Relaxed crystal structures

SrIn2P2 (P63/mmc), relaxed in HSEsol:
{"group": "P6_3/mmc", "cell": {"a": 4.075, "c": 17.74}, "sites": [["Sr", "2a", 0, 0, 0], ["In", "4f", "1/3", "2/3", 0.1722], ["P", "4f", "1/3", "2/3", 0.6088]]}

SrCu2P4 (I4/mmm), relaxed in HSEsol:
{"group": "I4/mmm", "cell": {"a": 6.69, "c": 5.668}, "sites": [["Sr", "2a", 0, 0, 0], ["Cu", "4d", 0, 0.5, 0.25], ["P", "8j", 0.2672, 0.5, 0]]}

BaSrAg2P2 (Pmma), relaxed in HSEsol:
{"group": "Pmma", "cell": {"a": 8.528, "b": 4.412, "c": 7.646}, "sites": [["Sr", "2a", 0, 0, 0], ["Ba", "2d", 0, 0.5, 0.5], ["P", "2e", 0.25, 0, 0.3281], ["Ag", "2e", 0.25, 0, 0.6703], ["P", "2f", 0.25, 0.5, 0.8369], ["Ag", "2f", 0.25, 0.5, 0.1629]]}

Ba2SrAg3P3 (P-62m), relaxed in HSEsol:
{"group": "P-62m", "cell": {"a": 7.597, "c": 4.422}, "sites": [["Sr", "1a", 0, 0, 0], ["Ba", "2c", "1/3", "2/3", 0], ["P", "3g", 0.3307, 0, 0.5], ["Ag", "3g", 0.6707, 0, 0.5]]}

Na3Ba2SrP3 (P-62m), relaxed in HSEsol:
{"group": "P-62m", "cell": {"a": 8.087, "c": 4.362}, "sites": [["Sr", "1a", 0, 0, 0], ["Ba", "2c", "1/3", "2/3", 0], ["P", "3g", 0.329, 0, 0.5], ["Na", "3g", 0.666, 0, 0.5]]}

Ba2SrAg3P3 (P3m1), relaxed in HSEsol:
{"group": "P3m1", "cell": {"a": 4.413, "c": 12.983}, "sites": [["Sr", "1a", 0, 0, 0], ["Ba", "1a", 0, 0, 0.3268], ["Ba", "1a", 0, 0, 0.671], ["P", "1b", "1/3", "2/3", 0.1571], ["Ag", "1c", "2/3", "1/3", 0.1533], ["P", "1c", "2/3", "1/3", 0.4975], ["Ag", "1b", "1/3", "2/3", 0.4988], ["P", "1c", "2/3", "1/3", 0.8439], ["Ag", "1b", "1/3", "2/3", 0.8457]]}

Ba2SrAg3P3 (P-6m2), relaxed in HSEsol:
{"group": "P-6m2", "cell": {"a": 4.411, "c": 13.047}, "sites": [["Sr", "1a", 0, 0, 0], ["Ba", "2g", 0, 0, 0.3301], ["P", "2h", "1/3", "2/3", 0.1626], ["Ag", "2i", "2/3", "1/3", 0.1553], ["P", "1f", "2/3", "1/3", 0.5], ["Ag", "1d", "1/3", "2/3", 0.5]]}
